Relaxed structures from a DFT study of an O vacancy near the interface of amorphous ZrO2 on amorphous SiO2

They can include metastable forms and reference structures, such as a clean host or a free molecule. Learned potentials proposed many of the starting structures, and made any amorphous part.

A periodic cell (O149Si35Zr40, charge +2), relaxed in r2SCAN:
224
Lattice="11 0 0 0 11 0 0 0 24.5741" pbc="T T T"
O 3.883 5.804 0.013
Zr 8.005 7.429 0.004
O 7.04 3.723 0.098
Si 8.001 2.407 0.18
Zr 3.3 10.769 0.233
O 0.83 8.663 0.503
O 1.154 3.317 0.551
O 7.047 1.288 0.929
Zr 4.321 7.545 0.906
O 9.315 2.848 1.055
Zr 10.59 4.707 1.124
O 6.213 8.109 1.133
Zr 10.787 10.322 1.218
O 1.558 0.302 1.288
O 9.028 8.762 1.302
Zr 7.279 10.149 1.424
O 8.686 5.95 1.452
O 3.974 0.888 1.871
O 3.41 9.279 1.892
O 9.086 0.185 1.964
Zr 2.245 2.179 2.061
O 0.604 5.974 2.3
O 4.181 3.364 2.493
O 3.424 6.724 2.545
Zr 5.681 1.977 2.714
O 0.162 9.149 2.943
O 5.843 10.811 2.922
O 0.246 1.703 2.998
O 7.396 3.046 2.986
Zr 9.274 1.954 3.097
Zr 7.829 5.044 3.117
O 9.794 4.214 3.204
Zr 1.633 7.711 3.229
O 7.528 9.124 3.227
Zr 9.312 8.254 3.336
O 1.733 3.683 3.441
Zr 3.717 10.502 3.509
Zr 3.852 5.017 3.699
O 5.895 5.447 3.664
O 2.595 1.101 3.963
O 8.178 0.62 4.342
O 8.3 6.644 4.319
Zr 0.328 5.084 4.36
O 10.9 7.193 4.462
O 2.654 8.87 4.554
O 5.369 1.715 4.665
O 2.142 6.057 4.692
Zr 6.716 10.069 4.834
Zr 1.124 2.067 4.993
O 9.966 2.394 5.213
O 4.702 10.189 5.232
O 9.172 9.114 5.274
O 3.805 3.863 5.42
O 6.135 8.145 5.425
O 0.262 0.207 5.545
O 7.575 4.404 5.517
O 4.423 6.287 5.644
Zr 6.487 6.176 5.711
O 1.177 3.921 5.9
Zr 9.198 0.414 6.066
O 10.124 5.385 6.066
Zr 4.107 8.379 6.132
Zr 9.792 7.407 6.264
Zr 4.419 2.139 6.37
Zr 9.042 3.679 6.608
O 2.366 1.557 6.697
Zr 2.689 5.162 6.675
O 7.309 10.654 6.72
Zr 0.939 10.175 7.082
O 8.371 1.862 7.221
O 8.037 6.81 7.16
O 0.419 8.136 7.275
O 2.803 9.611 7.477
O 4.862 0.506 7.622
O 3.171 7 7.601
O 5.87 2.808 7.683
O 9.938 10.39 7.73
O 5.114 8.733 7.871
O 3.348 3.661 8.036
O 1.137 5.606 8.138
O 5.793 5.64 8.055
O 0.045 3.012 8.242
Zr 6.781 0.925 8.273
Zr 1.844 2.215 8.642
O 8.832 4.28 8.567
O 1.058 0.325 8.749
Zr 7.722 5.985 9.024
Zr 1.642 7.473 8.965
Zr 4.798 7.208 9.123
Zr 4.032 10.32 9.062
Zr 5.071 3.896 9.345
Zr 10.82 4.643 9.433
O 8.444 1.103 9.706
O 3.39 1.296 9.686
O 9.588 6.441 9.749
O 6.097 10.344 9.679
Zr 10.202 10.827 9.724
O 3.327 8.445 9.869
O 0.428 8.903 9.937
O 3.727 5.726 10.014
O 6.655 7.466 9.974
O 5.97 2.139 10.2
O 6.845 4.555 10.259
O 1.364 3.55 10.503
O 9.021 9.335 10.482
O 1.024 6.29 10.632
Zr 7.979 2.835 10.688
Zr 7.12 9.235 11.02
O 9.789 3.731 11.097
O 10.901 0.948 11.173
O 4.006 3.64 11.194
Zr 10.284 7.735 11.152
O 3.976 10.553 11.41
Zr 4.2 1.691 11.589
Zr 2.535 5.061 11.583
Zr 0.207 2.613 12.13
O 8.417 7.687 12.337
O 5.372 8.384 12.271
O 7.235 10.627 12.413
O 7.991 2.165 12.546
O 2.38 1.864 12.577
Si 4.096 9.476 12.556
O 0.176 7.532 12.874
O 5.503 1.532 13.085
O 2.768 8.77 13.148
Si 7.02 1.026 13.165
O 0.991 4.325 13.234
O 3.296 5.816 13.249
Si 8.258 7.478 13.938
O 0.322 1.887 14.015
Si 5.678 8.5 13.979
O 4.878 9.918 13.971
Si 1.873 1.463 14.093
O 7.782 5.972 14.318
O 1.986 10.899 14.326
O 7.192 8.618 14.438
O 9.669 4.16 14.502
Si 0.047 7.503 14.47
Si 4.133 5.869 14.609
O 5.122 7.154 14.576
Si 2.243 9.362 14.598
O 7.48 0.757 14.747
Si 0.273 4.527 14.71
O 4.982 4.497 14.778
O 9.52 7.873 14.842
O 2.844 2.199 15.138
O 0.467 6.089 15.067
O 0.906 8.677 15.116
Si 8.421 4.837 15.301
O 7.254 3.822 15.826
O 3.276 9.16 15.8
Si 8.216 0.223 15.988
O 3.386 6.12 16.041
O 0.735 3.824 16.101
Si 5.649 3.873 16.123
O 9.731 0.479 16.27
O 5.106 2.371 16.44
Si 3.529 2 16.593
O 9.089 5.521 16.591
O 3.252 0.513 17.127
Si 3.567 9.938 17.169
O 7.57 10.513 17.201
O 5.156 9.905 17.342
O 0.762 1.502 17.366
O 5.158 4.78 17.392
Si 1.157 3.088 17.469
Si 4.19 6.102 17.459
O 2.774 3.065 17.58
Si 10.384 0.809 17.764
O 5.276 7.277 17.777
Si 8.992 5.777 18.167
O 2.752 9.149 18.299
Si 6.383 10.187 18.284
O 9.447 1.898 18.518
O 7.659 6.565 18.483
O 3.087 6.411 18.613
O 10.274 6.632 18.624
O 10.469 10.51 18.699
O 0.397 3.618 18.814
O 8.877 4.389 18.972
Si 6.381 7.345 18.967
O 6.795 8.901 19.137
O 6.238 0.42 19.292
Si 2.727 7.868 19.29
Si 9.902 3.228 19.364
O 1.266 7.741 19.893
Si 10.748 7.272 20.023
Si 9.974 10.198 20.233
O 5.876 6.791 20.398
O 9.895 8.603 20.394
O 3.762 8.295 20.465
O 8.518 10.819 20.494
Si 7.087 0.532 20.675
O 7.267 2.101 20.94
O 9.743 2.959 20.961
O 10.543 6.172 21.206
O 0.009 10.909 21.256
Si 4.758 7.428 21.396
Si 8.366 2.875 21.833
O 6.285 10.836 21.881
O 3.865 6.254 22.034
O 7.766 4.326 22.208
O 5.48 8.404 22.483
O 1.032 7.533 22.738
Si 0.454 0.304 22.754
O 0.982 1.849 22.791
Si 10.666 6.605 22.771
O 5.164 4.17 22.909
O 2.538 4.092 22.967
Si 3.833 5.074 23.147
Si 6.122 9.777 23.073
O 1.749 10.267 23.126
O 8.513 2.057 23.242
O 9.391 7.472 23.204
Si 6.649 4.615 23.358
Si 1.915 2.804 23.724
Si 1.629 8.655 23.696
O 6.704 6.155 23.765
O 10.757 5.396 23.855
O 7.489 9.462 23.905
O 10.405 10.957 23.902
O 3.214 8.574 24.036
O 5.217 10.43 24.264
O 3.049 1.842 24.372

A periodic cell (O149Si35Zr40, charge +1, net moment 1 μB), relaxed in r2SCAN:
224
Lattice="11 0 0 0 11 0 0 0 24.5741" pbc="T T T"
O 3.887 5.788 0.013
Zr 8.004 7.411 0.014
O 7.023 3.693 0.072
Si 7.99 2.383 0.17
Zr 3.302 10.762 0.24
O 1.151 3.308 0.541
O 0.819 8.662 0.48
O 7.044 1.262 0.92
Zr 4.31 7.536 0.918
O 9.304 2.819 1.039
Zr 10.564 4.693 1.114
O 6.207 8.099 1.124
Zr 10.793 10.307 1.213
O 1.55 0.304 1.281
O 9.017 8.738 1.316
O 8.665 5.89 1.395
Zr 7.283 10.134 1.437
O 3.968 0.889 1.867
O 3.454 9.291 1.865
O 9.095 0.168 1.97
Zr 2.256 2.192 2.058
O 0.555 5.99 2.252
O 4.198 3.359 2.487
O 3.407 6.712 2.547
Zr 5.68 1.965 2.715
O 0.17 9.163 2.947
O 5.83 10.81 2.92
O 0.25 1.753 2.985
O 7.389 3.039 2.963
Zr 9.267 1.956 3.096
Zr 7.845 5.038 3.108
O 9.779 4.193 3.2
O 7.516 9.133 3.24
Zr 1.61 7.663 3.263
O 1.784 3.731 3.422
Zr 9.327 8.308 3.384
Zr 3.691 10.496 3.517
O 5.901 5.452 3.641
Zr 3.868 5.008 3.71
O 2.591 1.115 3.955
O 8.165 0.622 4.336
Zr 0.369 5.105 4.311
O 8.298 6.657 4.302
O 10.886 7.213 4.48
O 2.669 8.885 4.554
O 5.385 1.72 4.674
O 2.195 6.068 4.749
Zr 6.699 10.1 4.836
Zr 1.097 2.094 4.972
O 9.929 2.36 5.213
O 4.688 10.214 5.242
O 9.162 9.138 5.314
O 3.813 3.866 5.425
O 6.138 8.178 5.418
O 0.259 0.214 5.538
O 7.571 4.407 5.499
Zr 6.516 6.206 5.673
O 4.474 6.298 5.662
O 1.193 3.884 5.929
Zr 9.193 0.417 6.069
O 10.126 5.376 6.06
Zr 4.111 8.381 6.123
Zr 9.814 7.394 6.273
Zr 4.418 2.146 6.368
Zr 9.044 3.691 6.581
O 2.368 1.534 6.701
Zr 2.656 5.177 6.659
O 7.297 10.671 6.729
Zr 0.953 10.211 7.083
O 8.373 1.871 7.233
O 8.033 6.806 7.159
O 0.428 8.166 7.286
O 2.806 9.612 7.486
O 4.861 0.519 7.633
O 3.169 7.01 7.605
O 5.873 2.814 7.69
O 9.953 10.423 7.743
O 5.116 8.741 7.872
O 3.358 3.661 8.048
O 5.787 5.63 8.101
O 1.121 5.623 8.153
Zr 6.787 0.94 8.274
O 0.047 3.003 8.285
Zr 1.861 2.227 8.611
O 8.845 4.296 8.553
O 1.077 0.327 8.777
Zr 7.718 5.979 9.022
Zr 1.644 7.494 8.96
Zr 4.798 7.218 9.117
Zr 4.028 10.331 9.059
Zr 5.07 3.906 9.341
Zr 10.816 4.653 9.438
O 8.443 1.104 9.721
O 3.388 1.309 9.697
O 6.096 10.351 9.684
Zr 10.215 10.835 9.733
O 9.575 6.444 9.774
O 3.33 8.455 9.88
O 3.719 5.741 10.022
O 6.655 7.473 9.981
O 0.43 8.917 9.96
O 5.967 2.143 10.215
O 6.862 4.547 10.273
O 1.367 3.571 10.529
O 9.021 9.34 10.478
O 1.021 6.311 10.64
Zr 7.98 2.831 10.703
Zr 7.12 9.241 11.008
O 9.787 3.733 11.111
O 10.882 0.946 11.211
O 4.011 3.657 11.209
Zr 10.285 7.74 11.154
O 3.977 10.564 11.417
Zr 4.207 1.706 11.582
Zr 2.534 5.08 11.573
Zr 0.218 2.626 12.127
O 8.415 7.704 12.346
O 5.366 8.386 12.278
O 7.228 10.621 12.425
O 2.383 1.866 12.584
O 7.979 2.165 12.566
Si 4.092 9.483 12.555
O 0.165 7.521 12.889
O 5.493 1.527 13.101
O 2.758 8.783 13.146
Si 7.009 1.02 13.172
O 0.984 4.338 13.253
O 3.285 5.828 13.26
Si 8.254 7.49 13.942
O 0.326 1.903 14.025
Si 5.672 8.503 13.979
O 4.868 9.918 13.979
Si 1.873 1.471 14.095
O 7.781 5.979 14.313
O 1.981 10.908 14.347
O 9.665 4.162 14.526
Si 0.037 7.506 14.481
O 7.184 8.622 14.453
Si 4.127 5.875 14.611
O 5.12 7.157 14.585
Si 2.235 9.368 14.596
Si 0.269 4.532 14.722
O 7.47 0.744 14.759
O 4.976 4.5 14.782
O 9.511 7.886 14.855
O 2.846 2.203 15.146
O 0.448 6.095 15.094
O 0.899 8.683 15.118
Si 8.413 4.848 15.302
O 7.249 3.829 15.826
O 3.267 9.153 15.8
Si 8.223 0.187 15.98
O 3.387 6.121 16.049
O 0.738 3.834 16.116
Si 5.646 3.873 16.122
O 9.737 0.457 16.258
O 5.11 2.37 16.441
Si 3.534 1.996 16.594
O 9.059 5.549 16.594
O 3.266 0.508 17.131
Si 3.578 9.933 17.162
O 7.596 10.463 17.197
O 0.768 1.496 17.349
O 5.17 9.895 17.316
O 5.156 4.772 17.398
Si 1.162 3.08 17.471
Si 4.195 6.099 17.463
O 2.78 3.055 17.59
Si 10.394 0.797 17.747
O 5.292 7.265 17.776
Si 8.994 5.774 18.174
O 2.774 9.148 18.303
Si 6.391 10.169 18.271
O 9.454 1.885 18.5
O 7.671 6.561 18.535
O 3.097 6.412 18.62
O 10.284 6.622 18.618
O 10.492 10.502 18.687
O 0.405 3.596 18.823
O 8.887 4.373 18.953
Si 6.378 7.335 18.984
O 6.777 8.894 19.15
O 6.25 0.415 19.262
Si 2.733 7.869 19.295
Si 9.905 3.21 19.358
O 1.265 7.746 19.879
Si 10.75 7.268 20.02
Si 9.987 10.195 20.221
O 5.856 6.775 20.403
O 9.894 8.6 20.377
O 3.758 8.296 20.475
O 8.53 10.822 20.457
Si 7.095 0.52 20.651
O 7.263 2.09 20.92
O 9.737 2.94 20.951
O 10.539 6.17 21.197
O 0.016 10.904 21.246
Si 4.749 7.421 21.409
Si 8.359 2.859 21.825
O 6.302 10.806 21.847
O 3.847 6.251 22.037
O 7.761 4.311 22.19
O 5.487 8.394 22.48
O 1.024 7.533 22.719
Si 0.46 0.296 22.751
O 0.987 1.84 22.779
Si 10.664 6.593 22.769
O 5.16 4.169 22.882
O 2.536 4.082 22.956
Si 3.828 5.066 23.147
Si 6.128 9.772 23.064
O 1.755 10.259 23.111
O 8.501 2.034 23.226
O 9.386 7.458 23.203
Si 6.645 4.604 23.344
Si 1.913 2.797 23.722
O 6.705 6.144 23.746
Si 1.63 8.648 23.683
O 10.768 5.372 23.826
O 7.484 9.458 23.907
O 10.404 10.95 23.89
O 3.21 8.551 24.028
O 5.199 10.446 24.213
O 3.053 1.842 24.366

A periodic cell (O149Si35Zr40, charge +1, net moment 1 μB), relaxed in r2SCAN:
224
Lattice="11 0 0 0 11 0 0 0 24.5741" pbc="T T T"
O 3.851 5.825 0.022
Zr 7.981 7.442 0.044
O 7.014 3.724 0.096
Si 7.988 2.418 0.192
Zr 3.294 10.794 0.246
O 0.805 8.682 0.515
O 1.124 3.339 0.567
O 7.038 1.295 0.936
Zr 4.299 7.569 0.918
O 9.3 2.862 1.066
Zr 10.564 4.736 1.149
O 6.194 8.14 1.14
O 1.538 0.325 1.281
O 9.016 8.77 1.333
Zr 10.78 10.339 1.25
O 8.66 5.962 1.482
Zr 7.287 10.171 1.461
O 3.964 0.91 1.884
O 3.438 9.319 1.877
O 9.076 0.2 1.985
Zr 2.227 2.19 2.083
O 0.6 5.976 2.314
O 4.169 3.389 2.505
O 3.407 6.749 2.547
Zr 5.668 2.001 2.735
O 5.843 10.837 2.938
O 0.234 1.682 3.023
O 7.387 3.065 2.997
O 0.161 9.164 2.972
Zr 9.274 1.975 3.13
O 9.793 4.227 3.223
Zr 7.818 5.061 3.177
Zr 1.621 7.711 3.278
O 7.522 9.146 3.262
Zr 9.308 8.279 3.389
O 1.706 3.678 3.45
Zr 3.72 10.511 3.536
Zr 3.869 5.046 3.708
O 5.889 5.49 3.662
O 2.58 1.099 3.97
O 8.201 0.64 4.371
Zr 0.337 5.077 4.395
O 8.301 6.674 4.364
O 10.888 7.187 4.484
O 2.706 8.861 4.536
O 5.379 1.743 4.681
O 2.149 6.071 4.702
Zr 6.705 10.111 4.867
Zr 1.13 2.07 5.035
O 9.981 2.424 5.231
O 9.18 9.131 5.314
O 4.7 10.225 5.265
O 3.833 3.893 5.41
O 7.575 4.437 5.506
O 6.136 8.182 5.464
O 0.279 0.217 5.655
O 4.438 6.313 5.672
Zr 6.498 6.221 5.777
O 1.223 3.933 5.901
Zr 9.213 0.404 6.108
O 10.137 5.387 6.116
Zr 4.118 8.407 6.2
Zr 9.789 7.411 6.319
Zr 4.459 2.193 6.417
Zr 9.025 3.702 6.636
O 2.392 1.588 6.721
Zr 2.751 5.188 6.691
O 7.299 10.712 6.724
O 8.433 1.876 7.25
O 8.009 6.851 7.172
O 0.463 8.162 7.199
Zr 0.92 10.219 7.235
O 2.806 9.659 7.481
O 4.873 0.605 7.65
O 3.222 7.022 7.637
O 5.926 2.922 7.7
O 9.87 10.375 7.82
O 5.142 8.755 7.933
O 3.416 3.673 8.051
O 1.226 5.569 8.101
O 0.074 3.057 8.184
O 5.84 5.737 8.169
Zr 6.8 1.037 8.273
Zr 1.888 2.24 8.64
O 8.811 4.29 8.6
O 0.937 0.451 8.839
Zr 1.63 7.49 8.868
Zr 7.77 6.064 9.089
Zr 4.146 10.262 9.106
Zr 10.83 4.664 9.344
O 9.788 6.567 9.332
Zr 5.1 3.999 9.405
Zr 4.824 7.335 9.361
O 6.268 10.528 9.599
O 3.329 1.247 9.767
O 8.473 1.171 9.767
O 3.161 8.472 9.839
O 0.406 8.97 9.799
Zr 10.15 10.81 9.835
O 3.806 5.716 10.084
O 6.784 7.512 10.123
O 5.952 2.208 10.238
O 6.877 4.617 10.332
O 1.405 3.524 10.469
O 1.049 6.279 10.577
O 9.014 9.281 10.731
Zr 7.964 2.887 10.753
Zr 7.031 9.386 10.991
O 9.843 3.703 11.05
Zr 10.407 7.656 11.054
O 3.965 3.632 11.279
O 10.811 0.881 11.387
O 4.213 10.504 11.427
Zr 4.165 1.68 11.613
Zr 2.536 5.09 11.62
Zr 0.28 2.65 12.026
O 8.93 6.556 11.976
O 4.74 7.975 12.057
O 7.233 10.713 12.441
Si 3.976 9.403 12.549
O 7.882 2.275 12.626
O 2.364 1.695 12.718
O 0.359 7.704 12.767
O 0.98 4.424 13.043
O 7.149 8.006 13.081
Si 6.957 1.08 13.21
O 5.417 1.503 13.167
O 2.517 9.248 13.169
O 3.301 5.73 13.357
Si 8.334 6.898 13.414
Si 5.6 8.001 13.506
O 5.041 9.49 13.834
Si 1.789 1.502 14.245
O 0.46 2.439 14.194
O 7.703 5.639 14.204
Si 10.98 7.409 14.302
O 9.361 7.679 14.399
O 1.209 0.028 14.516
O 5.315 6.862 14.55
O 9.648 3.981 14.648
Si 0.287 4.302 14.625
Si 1.877 9.573 14.639
Si 4.171 5.704 14.689
O 7.425 0.79 14.793
O 0.305 5.956 14.842
O 4.904 4.273 14.915
O 0.777 8.531 15.157
O 2.912 1.898 15.314
Si 8.39 4.702 15.342
O 3.074 9.631 15.701
O 7.253 3.68 15.942
Si 8.166 0.3 16.043
O 3.486 6.112 16.111
O 0.875 3.998 16.155
O 9.679 0.573 16.308
Si 5.655 3.727 16.251
O 5.122 2.24 16.643
O 8.92 5.609 16.568
Si 3.534 1.912 16.815
Si 3.504 9.965 17.201
O 7.54 10.452 17.18
O 0.749 1.61 17.313
O 5.106 9.855 17.284
Si 1.185 3.185 17.495
O 5.212 4.692 17.49
Si 4.272 6.028 17.534
O 3.246 0.517 17.564
O 2.799 3.095 17.662
Si 10.408 0.882 17.767
O 5.363 7.197 17.82
Si 9.001 5.811 18.154
O 2.75 8.943 18.172
Si 6.318 10.176 18.25
O 9.47 1.926 18.568
O 10.347 6.588 18.584
O 3.171 6.3 18.694
O 7.78 6.681 18.659
O 10.561 10.571 18.679
O 0.41 3.662 18.853
O 8.877 4.401 18.918
Si 6.413 7.353 19.045
O 6.223 0.441 19.233
O 6.701 8.937 19.179
Si 2.76 7.774 19.289
Si 9.909 3.275 19.387
O 1.31 7.655 19.913
Si 10.771 7.251 19.997
Si 10.008 10.218 20.189
O 9.951 8.619 20.304
O 3.787 8.298 20.433
O 8.528 10.809 20.378
O 5.889 6.783 20.461
Si 7.102 0.52 20.609
O 7.292 2.083 20.91
O 9.728 3.029 20.982
O 10.498 6.198 21.208
O 10.978 10.928 21.272
Si 4.749 7.441 21.42
Si 8.342 2.888 21.837
O 6.332 10.8 21.818
O 3.826 6.281 22.044
O 7.706 4.325 22.196
O 5.462 8.421 22.501
O 0.978 7.572 22.74
Si 0.428 0.318 22.776
O 0.956 1.863 22.809
Si 10.613 6.641 22.777
O 5.126 4.196 22.917
O 2.5 4.114 22.976
Si 6.12 9.804 23.059
O 1.726 10.284 23.131
O 8.495 2.075 23.245
Si 3.794 5.098 23.16
O 9.332 7.507 23.195
Si 6.615 4.627 23.368
Si 1.885 2.825 23.745
Si 1.601 8.677 23.707
O 6.688 6.163 23.784
O 10.708 5.439 23.869
O 7.459 9.492 23.932
O 10.382 10.966 23.924
O 3.185 8.582 24.04
O 5.168 10.505 24.17
O 3.029 1.875 24.388

A periodic cell (O149Si35Zr40, charge +1, net moment 1 μB), relaxed in r2SCAN:
224
Lattice="11 0 0 0 11 0 0 0 24.5741" pbc="T T T"
O 7.034 3.735 0.109
Zr 8.03 7.413 0.083
Si 7.994 2.417 0.225
Zr 3.308 10.782 0.263
O 0.805 8.706 0.537
O 1.202 3.332 0.57
O 7.031 1.293 0.945
Zr 4.321 7.572 0.928
O 9.306 2.847 1.105
Zr 10.602 4.683 1.181
O 6.225 8.083 1.179
O 1.577 0.319 1.284
Zr 10.786 10.367 1.307
O 9.032 8.769 1.359
O 8.695 5.93 1.507
Zr 7.257 10.135 1.466
O 3.97 0.892 1.909
O 3.417 9.29 1.915
O 9.041 0.179 2.007
Zr 2.238 2.168 2.101
O 0.611 5.95 2.329
O 4.16 3.374 2.522
O 3.416 6.71 2.526
Zr 5.663 1.975 2.747
O 0.206 1.603 3.005
O 7.379 3.043 3.014
O 0.173 9.155 2.995
O 5.841 10.806 2.953
Zr 9.253 1.937 3.155
Zr 7.839 5.034 3.191
O 9.796 4.191 3.253
Zr 1.637 7.692 3.274
O 7.509 9.102 3.271
Zr 9.313 8.264 3.395
O 1.649 3.619 3.458
Zr 3.72 10.486 3.558
Zr 3.886 5.039 3.725
O 5.902 5.473 3.683
O 2.562 1.066 3.984
O 8.169 0.604 4.396
Zr 0.334 5.058 4.409
O 8.314 6.647 4.373
O 10.892 7.167 4.489
O 2.704 8.822 4.558
O 5.341 1.708 4.681
O 2.152 6.037 4.684
Zr 6.707 10.058 4.881
Zr 1.109 2.036 5.039
O 9.959 2.375 5.247
O 9.17 9.106 5.318
O 4.706 10.182 5.274
O 3.825 3.867 5.411
O 7.583 4.401 5.522
O 6.138 8.143 5.514
O 0.247 0.183 5.649
O 4.424 6.284 5.669
Zr 6.481 6.174 5.771
O 1.21 3.909 5.905
Zr 9.18 0.376 6.131
O 10.132 5.349 6.131
Zr 4.118 8.375 6.229
Zr 9.776 7.367 6.303
Zr 4.417 2.16 6.411
O 2.366 1.584 6.709
Zr 9.027 3.645 6.656
Zr 2.728 5.169 6.699
O 7.284 10.634 6.763
O 8.009 6.778 7.148
O 8.348 1.838 7.246
O 0.44 8.085 7.229
Zr 0.881 10.136 7.194
O 2.8 9.692 7.418
O 4.851 0.521 7.638
O 3.143 7.021 7.601
O 5.884 2.846 7.681
O 9.854 10.322 7.809
O 3.373 3.656 8.029
O 5.076 8.729 8.005
O 10.993 3.015 8.15
O 1.21 5.511 8.147
O 5.771 5.735 8.158
Zr 6.747 0.93 8.318
Zr 1.8 2.221 8.633
O 8.754 4.192 8.638
O 0.969 0.365 8.794
Zr 1.606 7.413 8.927
Zr 7.737 6.03 9.048
Zr 3.963 10.335 9.076
Zr 5.069 3.957 9.343
Zr 10.794 4.617 9.379
O 9.727 6.478 9.424
Zr 4.834 7.331 9.43
O 8.417 1.077 9.726
O 3.357 1.299 9.652
O 3.134 8.493 9.791
O 0.361 8.891 9.805
O 6.036 10.417 9.752
Zr 10.108 10.719 9.819
O 6.876 7.572 9.943
O 3.711 5.756 10.043
O 5.968 2.18 10.169
O 6.815 4.626 10.301
O 1.35 3.495 10.446
Zr 7.988 2.922 10.583
O 1.003 6.236 10.652
O 8.993 9.234 10.784
O 3.978 3.61 11.147
O 9.824 3.736 11.056
Zr 10.345 7.627 11.11
O 10.833 0.893 11.213
Zr 6.987 9.321 11.153
O 3.816 10.553 11.428
O 5.057 8.272 11.459
Zr 4.178 1.646 11.554
Zr 2.522 5.001 11.566
Zr 0.186 2.576 12.095
O 8.889 6.678 12.212
Si 4.106 9.258 12.343
O 7.357 10.87 12.318
O 2.354 1.89 12.542
O 7.933 2.436 12.497
O 0.303 7.901 12.799
Si 7.039 1.229 13.075
O 5.478 1.587 13.064
O 0.953 4.305 13.187
O 3.323 5.728 13.221
O 2.87 8.644 13.191
O 7.224 8.266 13.338
Si 8.358 7.11 13.649
O 5.138 9.716 13.558
Si 1.855 1.423 14.039
O 0.302 1.833 13.991
O 2.033 10.854 14.217
O 5.188 7.148 14.377
Si 0.038 7.633 14.355
Si 5.941 8.556 14.361
O 9.642 4.112 14.511
Si 4.208 5.873 14.537
O 7.717 5.901 14.519
O 7.562 0.996 14.639
Si 0.234 4.567 14.641
O 9.443 7.871 14.604
Si 2.318 9.331 14.564
O 5.046 4.498 14.785
O 0.375 6.154 14.868
O 2.796 2.175 15.108
O 0.983 8.659 15.164
Si 8.428 4.737 15.396
O 3.433 9.279 15.748
O 7.252 3.729 15.949
Si 7.994 0.465 16.005
O 3.446 6.181 15.953
O 0.746 3.93 16.052
Si 5.627 3.853 16.153
O 9.482 0.397 16.458
O 5.022 2.369 16.462
Si 3.44 1.999 16.575
O 9.193 5.343 16.678
O 6.947 10.947 17.01
O 3.116 0.518 17.114
Si 3.396 9.941 17.223
O 0.586 1.565 17.275
Si 1.066 3.131 17.408
O 5.124 4.787 17.396
Si 4.208 6.144 17.388
O 2.678 3.053 17.561
O 5.294 7.331 17.638
Si 10.28 0.838 17.836
O 4.819 9.872 17.916
Si 8.974 5.741 18.213
O 2.42 9.063 18.158
O 7.594 6.496 18.339
Si 6.26 10.297 18.344
O 3.106 6.433 18.54
O 9.377 1.928 18.622
O 10.194 6.664 18.694
O 0.331 3.659 18.773
Si 6.427 7.45 18.797
O 7.03 8.965 18.797
O 10.462 10.566 18.791
O 8.835 4.425 19.127
Si 2.647 7.852 19.226
Si 9.885 3.26 19.434
O 6.246 0.419 19.467
O 1.268 7.589 19.954
Si 10.723 7.249 20.096
O 5.916 7.031 20.272
Si 9.989 10.219 20.325
O 3.711 8.357 20.35
O 9.954 8.624 20.474
O 8.518 10.784 20.619
Si 7.129 0.565 20.81
O 7.349 2.139 20.986
O 9.817 2.987 21.036
O 10.501 6.162 21.281
Si 4.748 7.532 21.292
O 0.014 10.957 21.328
Si 8.431 2.913 21.9
O 3.934 6.288 21.922
O 6.316 10.95 22.048
O 7.826 4.364 22.252
O 5.431 8.504 22.408
Si 0.465 0.348 22.828
O 1.013 1.884 22.829
Si 10.666 6.605 22.841
O 1.036 7.531 22.791
O 5.202 4.221 22.869
O 2.584 4.122 22.958
Si 3.871 5.135 23.079
Si 6.129 9.783 23.134
O 1.746 10.288 23.159
O 8.548 2.08 23.295
O 9.411 7.491 23.275
Si 6.676 4.648 23.374
Si 1.973 2.837 23.743
Si 1.613 8.68 23.739
O 6.726 6.188 23.772
O 10.757 5.387 23.909
O 7.494 9.417 23.933
O 10.42 0.013 23.981
O 3.202 8.603 24.061
O 3.102 1.852 24.365
O 5.247 10.371 24.375
O 3.905 5.884 24.505
